Relaxed structures from a DFT study of an N vacancy near the interface of Si3N4 on Si(001)

They can include metastable forms and reference structures, such as a clean host or a free molecule. Learned potentials proposed many of the starting structures, and made any amorphous part.

A periodic cell (H18N71Si163, charge -1), relaxed in r2SCAN:
252
Lattice="11.5491 0 0 0 11.5491 0 0.5542 0.4135 28.1478" pbc="T T T"
N 6.863 3.646 0.026
N 11.426 5.061 0.095
H 0.106 6.039 0.239
N 6.472 10.65 0.286
N 4.047 3.983 0.471
N 4.097 0.256 0.609
Si 9.704 0.473 0.823
Si 9.692 8.534 0.9
Si 9.929 4.603 0.965
Si 2.489 3.487 1.14
Si 5.648 3.856 1.224
Si 2.491 11.533 1.244
Si 2.838 7.737 1.317
Si 5.247 7.867 1.499
Si 5.546 11.435 1.507
Si 9.954 2.402 2.211
Si 2.122 5.685 2.34
Si 9.763 6.442 2.351
Si 5.882 5.857 2.514
Si 9.621 10.211 2.488
Si 5.968 1.957 2.583
Si 2.141 9.635 2.575
Si 2.24 1.832 2.704
Si 5.668 9.665 2.969
Si 8.022 2.179 3.721
Si 0.168 6.072 3.689
Si 0.18 2.172 3.792
Si 7.88 6.069 3.762
Si 0.08 9.883 3.771
Si 3.958 5.79 3.887
Si 7.801 9.86 3.945
Si 4.122 1.956 4.058
Si 3.796 9.726 4.246
Si 0.169 4.13 5.111
Si 7.92 4.097 5.111
Si 0.153 7.929 5.147
Si 0.155 0.233 5.187
Si 7.883 0.28 5.219
Si 7.841 7.899 5.238
Si 4.028 3.947 5.305
Si 3.921 7.696 5.339
Si 3.99 0.133 5.488
Si 9.815 4.071 6.516
Si 9.799 0.188 6.595
Si 2.046 4.045 6.567
Si 6.009 4.041 6.555
Si 1.997 7.844 6.63
Si 5.918 7.844 6.597
Si 9.795 7.866 6.555
Si 2 0.213 6.687
Si 6.001 0.193 6.677
Si 9.803 2.158 7.912
Si 9.799 5.956 7.939
Si 9.797 9.777 7.95
Si 2.027 2.162 7.985
Si 5.968 2.154 7.972
Si 2.035 5.934 7.974
Si 5.957 5.938 7.957
Si 2.056 9.775 7.974
Si 5.962 9.763 7.97
Si 4 2.159 9.287
Si 7.9 2.153 9.312
Si 11.676 2.155 9.349
Si 11.694 5.932 9.346
Si 3.999 5.958 9.285
Si 7.875 5.95 9.313
Si 7.875 9.744 9.338
Si 4.011 9.778 9.303
Si 11.707 9.75 9.353
Si 4.012 0.19 10.588
Si 7.885 0.187 10.601
Si 11.709 0.18 10.627
Si 3.994 4.07 10.676
Si 7.873 4.066 10.714
Si 11.705 4.06 10.747
Si 4.009 7.847 10.695
Si 7.864 7.821 10.738
Si 11.718 7.82 10.748
Si 5.943 0.224 11.919
Si 2.102 0.207 11.952
Si 5.907 4.082 12.04
Si 9.792 11.672 11.967
Si 2.109 4.076 12.091
Si 9.788 4.067 12.094
Si 2.115 7.828 12.117
Si 5.911 7.827 12.099
Si 9.788 7.782 12.109
Si 5.879 2.125 13.312
Si 9.802 2.056 13.272
Si 2.077 9.855 13.32
Si 5.971 9.87 13.271
Si 2.147 2.102 13.351
Si 9.791 9.756 13.352
Si 2.144 5.923 13.595
Si 5.878 5.907 13.558
Si 9.799 5.912 13.594
Si 7.848 2.016 14.531
Si 11.731 2.018 14.592
Si 4.045 10.015 14.572
Si 7.855 9.735 14.671
Si 11.714 9.771 14.699
Si 4.026 2.188 14.793
Si 7.806 5.835 14.92
Si 11.769 5.909 14.976
Si 4.027 5.917 15.116
Si 7.846 11.713 15.921
Si 4.129 8.211 15.973
Si 11.65 11.713 16.009
Si 4.017 0.273 16.126
Si 7.869 3.732 16.084
Si 11.728 3.781 16.102
Si 7.771 7.86 16.136
Si 11.864 7.964 16.218
Si 4.004 3.795 16.582
H 9.647 9.771 17.081
Si 9.691 0.664 17.267
Si 9.805 3.14 17.282
Si 9.766 8.281 17.253
Si 2.369 8.665 17.397
Si 6.031 11.692 17.394
Si 1.996 11.771 17.396
Si 5.914 8.52 17.468
Si 6.18 3.205 17.659
Si 1.819 3.291 17.741
N 6.077 10.122 18.178
N 2.121 10.232 18.255
N 6.278 1.537 18.466
N 1.629 1.619 18.476
N 2.776 7.413 18.544
N 5.659 7.364 18.738
H 6.399 6.674 18.831
N 9.821 3.971 18.874
H 11.598 7.166 18.898
H 6.818 10.082 18.893
N 6.668 4.315 18.959
N 1.354 4.499 18.956
N 4.036 5.087 19.444
Si 4.186 6.821 19.414
N 11.148 9.858 19.419
Si 9.932 11.109 19.364
Si 1.366 7.318 19.547
Si 9.848 8.658 19.548
Si 8.245 4.033 19.686
Si 11.346 4.213 19.768
Si 1.256 10.133 19.794
Si 0.782 1.334 20.047
N 8.738 10.006 20.012
N 10.667 0.824 20.203
Si 6.43 1.668 20.233
Si 5.39 4.293 20.207
Si 2.489 4.883 20.278
H 10.044 1.603 20.392
N 1.651 8.719 20.545
N 7.856 2.577 20.613
N 5.135 2.698 20.728
N 0.507 2.883 20.66
N 1.755 6.32 20.825
N 1.605 11.521 20.809
N 9.289 7.678 20.879
H 4.012 10.254 20.877
N 8.418 4.995 21.105
H 6.053 8.633 21.05
N 4.162 7.173 21.186
N 10.97 5.025 21.272
N 6.018 0.552 21.525
Si 2.582 7.72 21.546
Si 8.337 9.138 21.484
H 6.558 5.777 21.629
N 5.798 5.11 21.672
Si 9.619 6.12 21.672
N 6.612 9.207 21.679
N 3.116 4.374 21.824
N 4.001 10.394 21.889
Si 8.336 3.533 22.01
Si 11.261 3.445 22.053
Si 4.92 1.787 22.193
Si 4.307 5.712 22.224
Si 2.669 11.473 22.244
Si 5.718 10.556 22.301
N 3.198 1.574 22.379
N 9.809 2.704 22.396
H 11.586 8.778 22.526
H 11.065 11.612 22.713
Si 2.535 3.109 22.854
N 11.305 7.936 23.021
N 9.009 9.471 23.034
N 2.411 8.087 23.126
N 0.849 3.05 23.224
N 9.318 6.394 23.399
N 8.027 3.767 23.715
N 10.911 11.516 23.716
Si 9.815 8.086 23.825
N 2.099 10.852 23.814
N 8.255 0.871 23.941
N 5.475 2.023 23.853
Si 9.132 2.346 23.932
N 4.245 5.964 23.923
Si 1.096 7.444 23.943
N 6.043 10.811 24.011
N 1.383 5.804 24.108
Si 9.258 10.921 24.075
H 4.425 7.941 24.265
Si 2.653 9.263 24.33
N 3.114 3.545 24.387
Si 6.611 0.846 24.5
H 0.623 5.278 24.529
Si 8.413 5.313 24.459
N 4.277 8.837 24.719
Si 0.765 11.554 24.745
Si 12.008 2.757 24.849
Si 2.856 5.223 24.754
N 7.075 6.328 24.825
Si 5.537 5.666 25.019
N 10.31 2.507 25.087
Si 4.499 2.813 25.093
N 1.364 8.486 25.32
Si 5.524 9.795 25.324
N 1.317 1.488 25.516
N 10.044 8.533 25.524
N 5.271 4.169 25.799
N 11.963 4.098 25.911
N 9.127 4.883 25.998
Si 8.798 9.817 26.14
N 11.746 10.78 26.125
N 6.569 0.947 26.244
N 6.963 8.981 26.221
Si 11.582 9.073 26.232
N 3.939 1.767 26.342
Si 10.318 3.724 26.261
Si 6.842 7.184 26.359
N 2.848 5.372 26.494
N 4.668 10.605 26.534
N 5.275 6.559 26.56
Si 2.31 1.734 26.933
Si 5.014 0.634 27.038
H 3.936 10.069 26.981
Si 4.486 5.118 27.075
Si 1.439 4.606 27.16
Si 7.966 11.836 27.183
H 10.27 3.262 27.644
N 7.894 6.72 27.591
Si 8.6 5.181 27.652
H 8.574 7.471 27.788
Si 11.97 11.096 27.813
N 9.006 1.335 27.944
N 2.067 3.205 27.937
H 2.976 8.325 28.044
N 8.896 9.119 27.974
N 11.632 9.282 28.014
N 2.011 11.897 27.978
H 7.731 3.087 28.062
Si 7.191 9.4 28.137

A periodic cell (H18N71Si163, charge +1), relaxed in r2SCAN:
252
Lattice="11.5491 0 0 0 11.5491 0 0.5542 0.4135 28.1478" pbc="T T T"
N 6.852 3.58 -0.002
N 11.406 5.034 0.061
Si 6.541 8.946 0.09
H 0.096 6.007 0.214
N 6.491 10.637 0.203
N 4.04 3.948 0.444
N 4.125 0.247 0.558
Si 9.719 0.461 0.789
Si 9.692 8.515 0.919
Si 9.927 4.579 0.965
Si 2.48 3.472 1.122
Si 5.639 3.822 1.202
Si 2.513 11.531 1.204
Si 2.793 7.731 1.322
Si 5.578 11.438 1.456
Si 5.184 7.832 1.565
Si 9.944 2.388 2.202
Si 2.117 5.67 2.337
Si 9.769 6.423 2.345
Si 5.882 5.817 2.513
Si 9.624 10.217 2.473
Si 5.972 1.946 2.577
Si 2.142 9.651 2.559
Si 2.244 1.817 2.682
Si 5.68 9.686 2.952
Si 8.021 2.18 3.721
Si 0.175 6.071 3.689
Si 0.183 2.163 3.775
Si 7.88 6.069 3.758
Si 0.087 9.894 3.764
Si 3.956 5.777 3.886
Si 7.809 9.864 3.941
Si 4.12 1.947 4.047
Si 3.802 9.738 4.23
Si 0.174 4.124 5.102
Si 7.927 4.099 5.111
Si 0.164 7.936 5.141
Si 0.16 0.238 5.186
Si 7.888 0.283 5.218
Si 7.849 7.902 5.234
Si 4.035 3.938 5.304
Si 3.934 7.703 5.324
Si 3.995 0.136 5.487
Si 9.825 4.074 6.513
Si 9.806 0.195 6.593
Si 2.054 4.047 6.566
Si 6.017 4.048 6.557
Si 2.014 7.852 6.624
Si 5.926 7.852 6.596
Si 9.806 7.873 6.55
Si 2.007 0.218 6.686
Si 6.008 0.199 6.676
Si 9.814 2.165 7.911
Si 9.815 5.962 7.935
Si 9.81 9.785 7.946
Si 2.04 2.167 7.987
Si 5.983 2.16 7.973
Si 2.056 5.941 7.976
Si 5.969 5.947 7.964
Si 2.07 9.782 7.974
Si 5.975 9.771 7.972
Si 4.017 2.168 9.29
Si 7.915 2.163 9.313
Si 11.688 2.165 9.347
Si 11.71 5.944 9.345
Si 4.017 5.969 9.305
Si 7.894 5.962 9.316
Si 4.024 9.791 9.306
Si 7.892 9.757 9.338
Si 11.719 9.762 9.351
Si 4.031 0.203 10.596
Si 7.905 0.201 10.605
Si 11.723 0.192 10.626
Si 4.018 4.069 10.693
Si 7.891 4.076 10.716
Si 11.72 4.069 10.747
Si 7.896 7.838 10.74
Si 11.737 7.835 10.747
Si 4.032 7.872 10.712
Si 5.966 0.236 11.925
Si 2.115 0.226 11.952
Si 9.812 11.691 11.975
Si 2.121 4.079 12.096
Si 5.938 4.082 12.062
Si 9.804 4.08 12.097
Si 9.819 7.811 12.122
Si 2.126 7.854 12.125
Si 5.952 7.853 12.104
Si 5.914 2.118 13.341
Si 9.813 2.073 13.285
Si 2.091 9.887 13.331
Si 6.032 9.893 13.291
Si 2.146 2.108 13.37
Si 9.829 9.788 13.376
Si 2.166 5.936 13.582
Si 5.912 5.933 13.552
Si 9.82 5.931 13.591
Si 4.083 10.016 14.544
Si 7.885 2 14.579
Si 11.726 2.033 14.626
Si 7.914 9.786 14.723
Si 11.742 9.839 14.743
Si 4.035 2.198 14.794
Si 7.834 5.873 14.921
Si 11.796 5.923 14.963
Si 4.052 5.956 15.091
Si 4.142 8.238 15.974
Si 7.96 11.736 16.049
Si 4.081 0.256 16.09
Si 7.874 3.763 16.069
Si 11.732 3.809 16.121
Si 11.646 11.777 16.116
Si 7.799 7.891 16.155
Si 0.348 7.976 16.187
Si 4.049 3.857 16.537
H 9.732 9.804 17.149
Si 9.824 8.302 17.221
Si 9.787 3.192 17.291
Si 2.357 8.676 17.387
Si 6.062 11.698 17.397
Si 2.086 11.757 17.356
Si 9.755 0.757 17.543
Si 5.921 8.543 17.471
Si 6.191 3.238 17.645
Si 1.909 3.382 17.695
N 6.046 10.139 18.198
N 2.031 10.245 18.262
N 1.909 1.675 18.446
N 6.282 1.567 18.452
N 2.765 7.436 18.549
N 5.66 7.374 18.735
H 6.374 6.65 18.781
N 9.759 4.056 18.854
H 11.595 7.217 18.875
H 6.813 10.068 18.889
N 1.346 4.407 19.04
N 6.644 4.353 18.956
N 4.01 5.115 19.439
Si 4.184 6.846 19.399
Si 1.351 7.366 19.542
Si 9.83 8.618 19.503
Si 8.209 4.082 19.701
Si 11.28 4.143 19.718
N 11.004 9.975 19.654
N 8.534 9.767 19.85
Si 1.149 10.171 19.791
Si 9.656 11.096 19.777
Si 1.347 1.495 20.031
Si 6.421 1.68 20.206
Si 5.36 4.299 20.189
Si 2.473 4.947 20.28
N 11.74 2.596 20.505
N 1.62 8.771 20.539
N 7.796 2.643 20.637
N 5.103 2.695 20.695
N 1.717 6.368 20.825
H 3.989 10.283 20.833
N 1.575 11.551 20.815
N 9.31 7.617 20.854
N 8.407 5.026 21.132
H 5.93 8.54 21.081
N 10.988 4.928 21.241
N 4.139 7.191 21.176
H 9.497 1.286 21.322
N 9.477 11.817 21.309
Si 8.232 9.005 21.386
N 5.997 0.525 21.476
Si 2.566 7.763 21.53
H 6.54 5.77 21.608
N 5.775 5.108 21.66
Si 9.647 6.099 21.675
N 6.531 9.104 21.683
N 3.084 4.394 21.804
N 3.981 10.383 21.85
Si 11.21 3.349 21.99
Si 8.264 3.581 22.037
Si 4.914 1.77 22.145
Si 4.293 5.733 22.21
N 3.162 1.589 22.283
Si 5.704 10.516 22.26
Si 2.683 11.456 22.265
N 9.738 2.763 22.438
H 11.589 8.778 22.447
H 11.517 11.633 22.589
Si 2.529 3.127 22.83
N 8.98 9.556 22.888
N 11.275 7.993 23.009
Si 9.41 11.28 22.97
N 0.837 3.016 23.137
N 2.382 8.104 23.115
N 9.302 6.448 23.395
N 11.064 11.597 23.503
Si 9.762 8.192 23.743
N 8.305 0.86 23.849
N 5.465 1.97 23.802
N 7.975 3.805 23.755
N 2.133 10.859 23.82
N 4.231 5.971 23.907
Si 1.061 7.454 23.917
Si 9.084 2.403 23.973
N 6.054 10.757 23.963
N 1.364 5.815 24.076
H 4.389 7.908 24.268
Si 2.638 9.253 24.336
Si 6.646 0.784 24.41
N 3.113 3.541 24.352
H 0.609 5.289 24.508
Si 8.411 5.354 24.477
Si 2.839 5.228 24.729
N 4.257 8.812 24.714
Si 0.783 11.593 24.712
Si 12.001 2.765 24.792
N 7.062 6.339 24.85
Si 4.507 2.796 25.047
Si 5.523 5.659 25.003
N 10.308 2.506 25.077
N 1.304 8.499 25.297
Si 5.523 9.76 25.294
N 9.944 8.696 25.44
N 1.342 1.518 25.461
N 5.269 4.15 25.759
N 11.972 4.102 25.857
N 9.146 4.902 26
N 11.744 10.838 26.078
N 6.614 0.898 26.154
Si 10.338 3.735 26.244
Si 11.543 9.153 26.183
N 3.962 1.749 26.295
N 6.933 8.909 26.254
Si 8.703 9.569 26.338
Si 6.797 7.128 26.408
N 2.835 5.354 26.463
N 4.686 10.593 26.495
N 5.23 6.528 26.551
Si 2.33 1.734 26.894
Si 5.042 0.62 26.989
H 3.961 10.066 26.964
Si 1.433 4.589 27.131
Si 4.467 5.075 27.05
Si 7.989 11.803 27.08
H 10.306 3.259 27.625
N 7.834 6.642 27.642
Si 8.593 5.125 27.665
N 9.079 1.243 27.808
Si 11.971 11.132 27.778
N 2.069 3.191 27.899
H 8.475 7.386 27.928
N 11.553 9.319 27.949
N 2.031 11.891 27.929
H 7.705 3.02 28.035
H 2.973 8.324 28.036
N 8.819 9.047 28.032

A periodic cell (H18N71Si163, charge +3), relaxed in r2SCAN:
252
Lattice="11.5491 0 0 0 11.5491 0 0.5542 0.4135 28.1478" pbc="T T T"
N 6.854 3.582 -0.001
N 11.422 5.02 0.083
Si 6.536 8.946 0.071
H 0.072 6.009 0.186
N 6.506 10.639 0.217
N 4.039 3.934 0.446
N 4.125 0.239 0.566
Si 9.726 0.446 0.783
Si 9.692 8.511 0.897
Si 9.93 4.567 0.955
Si 2.48 3.456 1.112
Si 5.638 3.817 1.196
Si 2.513 11.533 1.2
Si 2.788 7.729 1.321
Si 5.58 11.435 1.454
Si 5.182 7.831 1.556
Si 9.938 2.375 2.221
Si 2.116 5.669 2.344
Si 9.764 6.417 2.358
Si 5.877 5.815 2.511
Si 9.623 10.188 2.493
Si 5.973 1.944 2.584
Si 2.132 9.642 2.57
Si 2.243 1.818 2.695
Si 5.677 9.67 2.957
Si 8.017 2.176 3.732
Si 0.173 6.06 3.686
Si 0.185 2.159 3.781
Si 7.874 6.066 3.758
Si 0.078 9.891 3.769
Si 3.955 5.771 3.888
Si 7.797 9.869 3.949
Si 4.121 1.949 4.049
Si 3.792 9.75 4.23
Si 0.17 4.123 5.118
Si 7.923 4.099 5.121
Si 0.154 0.237 5.198
Si 7.888 0.285 5.232
Si 0.159 7.93 5.151
Si 7.847 7.897 5.243
Si 4.033 3.936 5.317
Si 3.947 7.696 5.325
Si 3.994 0.133 5.498
Si 9.822 4.073 6.521
Si 9.802 0.197 6.603
Si 2.054 4.049 6.574
Si 6.017 4.049 6.564
Si 2.012 7.866 6.619
Si 5.926 7.856 6.603
Si 9.799 7.876 6.556
Si 2.001 0.224 6.691
Si 6.006 0.2 6.684
Si 9.812 2.164 7.923
Si 9.812 5.963 7.942
Si 2.04 2.167 7.994
Si 5.98 2.158 7.98
Si 2.065 5.947 7.975
Si 5.966 5.944 7.971
Si 2.075 9.79 7.978
Si 5.976 9.773 7.979
Si 9.812 9.79 7.953
Si 4.016 2.172 9.293
Si 7.911 2.166 9.318
Si 4.017 5.978 9.308
Si 7.894 5.968 9.319
Si 11.71 5.957 9.342
Si 4.025 9.792 9.309
Si 7.892 9.758 9.341
Si 11.685 2.168 9.351
Si 11.717 9.766 9.352
Si 4.033 0.204 10.594
Si 7.905 0.2 10.607
Si 11.73 0.197 10.626
Si 4.017 4.073 10.689
Si 7.888 4.076 10.716
Si 11.727 4.075 10.74
Si 7.898 7.842 10.74
Si 11.744 7.844 10.746
Si 4.034 7.876 10.713
Si 5.963 0.238 11.926
Si 2.118 0.228 11.953
Si 9.813 11.695 11.973
Si 2.123 4.086 12.093
Si 5.936 4.09 12.059
Si 9.805 4.088 12.092
Si 9.821 7.815 12.12
Si 2.13 7.857 12.127
Si 5.952 7.856 12.103
Si 5.914 2.123 13.334
Si 9.819 2.079 13.277
Si 2.094 9.89 13.328
Si 6.036 9.892 13.287
Si 2.149 2.114 13.362
Si 9.835 9.793 13.37
Si 5.913 5.936 13.549
Si 2.17 5.94 13.579
Si 9.826 5.936 13.586
Si 4.085 10.018 14.546
Si 7.884 2.008 14.575
Si 11.732 2.037 14.624
Si 7.915 9.79 14.719
Si 11.746 9.841 14.743
Si 4.036 2.206 14.793
Si 7.835 5.876 14.916
Si 11.801 5.925 14.961
Si 4.054 5.957 15.092
Si 4.146 8.237 15.97
Si 7.969 11.741 16.039
Si 4.083 0.263 16.083
Si 7.879 3.769 16.065
Si 11.737 3.813 16.118
Si 7.807 7.894 16.146
Si 11.645 11.78 16.11
Si 0.352 7.978 16.182
Si 4.051 3.861 16.538
H 9.731 9.807 17.135
Si 9.828 8.306 17.221
Si 9.791 3.197 17.289
Si 2.364 8.678 17.388
Si 6.065 11.703 17.396
Si 2.088 11.761 17.359
Si 9.757 0.76 17.541
Si 5.925 8.543 17.469
Si 6.195 3.24 17.646
Si 1.91 3.383 17.698
N 6.056 10.141 18.184
N 2.032 10.246 18.255
N 6.287 1.568 18.447
N 1.91 1.677 18.443
N 2.768 7.437 18.544
N 5.663 7.374 18.728
N 9.762 4.056 18.85
H 6.381 6.655 18.784
H 11.599 7.218 18.867
H 6.807 10.069 18.893
N 1.348 4.408 19.038
N 6.646 4.353 18.953
N 4.013 5.113 19.435
Si 4.187 6.845 19.396
Si 1.353 7.365 19.539
Si 9.831 8.621 19.502
N 11.006 9.979 19.647
Si 8.212 4.082 19.699
Si 11.282 4.144 19.718
N 8.534 9.77 19.846
Si 1.151 10.172 19.791
Si 9.657 11.097 19.778
Si 1.351 1.497 20.034
Si 6.425 1.679 20.208
Si 5.362 4.298 20.188
Si 2.476 4.947 20.279
N 11.744 2.597 20.506
N 1.623 8.772 20.535
N 7.799 2.644 20.635
N 5.104 2.692 20.692
N 1.72 6.368 20.822
H 3.986 10.271 20.838
N 1.578 11.55 20.812
N 9.312 7.619 20.85
N 8.408 5.028 21.129
H 5.92 8.524 21.102
N 10.989 4.929 21.24
N 4.144 7.19 21.173
H 9.501 1.289 21.32
N 9.479 11.821 21.307
Si 8.228 9.005 21.382
N 5.999 0.524 21.477
Si 2.57 7.763 21.526
H 6.54 5.771 21.605
N 5.777 5.105 21.661
Si 9.648 6.1 21.669
N 6.53 9.102 21.683
N 3.085 4.393 21.805
N 3.981 10.381 21.855
Si 11.209 3.35 21.991
Si 8.263 3.584 22.035
Si 4.912 1.769 22.141
Si 4.295 5.732 22.209
N 3.16 1.589 22.282
Si 5.704 10.514 22.258
Si 2.683 11.455 22.264
N 9.738 2.766 22.44
H 11.59 8.774 22.436
H 11.515 11.638 22.591
Si 2.527 3.126 22.83
N 8.978 9.558 22.885
N 11.275 7.993 23.005
Si 9.409 11.281 22.966
N 0.834 3.016 23.142
N 2.384 8.1 23.112
N 9.299 6.451 23.391
N 11.062 11.598 23.504
Si 9.76 8.193 23.732
N 5.463 1.967 23.803
N 7.973 3.809 23.756
N 2.132 10.858 23.821
N 8.304 0.859 23.852
N 4.231 5.969 23.909
Si 1.06 7.45 23.909
Si 9.08 2.405 23.972
N 6.052 10.755 23.966
N 1.363 5.812 24.076
H 4.387 7.908 24.275
Si 2.636 9.25 24.331
Si 6.646 0.783 24.406
N 3.11 3.537 24.355
H 0.602 5.284 24.492
Si 8.408 5.36 24.469
Si 2.838 5.225 24.727
N 4.252 8.81 24.724
Si 0.782 11.589 24.707
Si 11.995 2.762 24.794
N 7.06 6.343 24.855
Si 4.507 2.794 25.043
Si 5.523 5.657 25.002
N 10.3 2.506 25.084
N 1.303 8.493 25.293
Si 5.517 9.762 25.292
N 9.941 8.695 25.436
N 1.335 1.514 25.465
N 5.271 4.145 25.761
N 11.967 4.098 25.866
N 9.144 4.913 25.999
N 11.745 10.833 26.078
N 6.616 0.895 26.158
Si 10.331 3.742 26.239
Si 11.542 9.146 26.17
N 3.963 1.748 26.299
N 6.933 8.911 26.266
Si 8.706 9.567 26.328
Si 6.794 7.125 26.41
N 2.835 5.347 26.466
N 4.695 10.586 26.512
N 5.23 6.522 26.561
Si 2.329 1.73 26.886
Si 5.043 0.619 26.984
Si 4.467 5.067 27.046
H 3.944 10.072 26.951
Si 1.436 4.582 27.129
Si 7.993 11.799 27.072
H 10.275 3.283 27.633
Si 8.588 5.132 27.656
N 7.826 6.646 27.655
N 9.082 1.234 27.822
Si 11.979 11.116 27.771
N 2.068 3.182 27.903
H 8.477 7.386 27.927
N 11.559 9.307 27.947
N 2.028 11.89 27.937
H 7.688 3.022 28.005
H 2.958 8.317 28.039
N 8.82 9.051 28.03
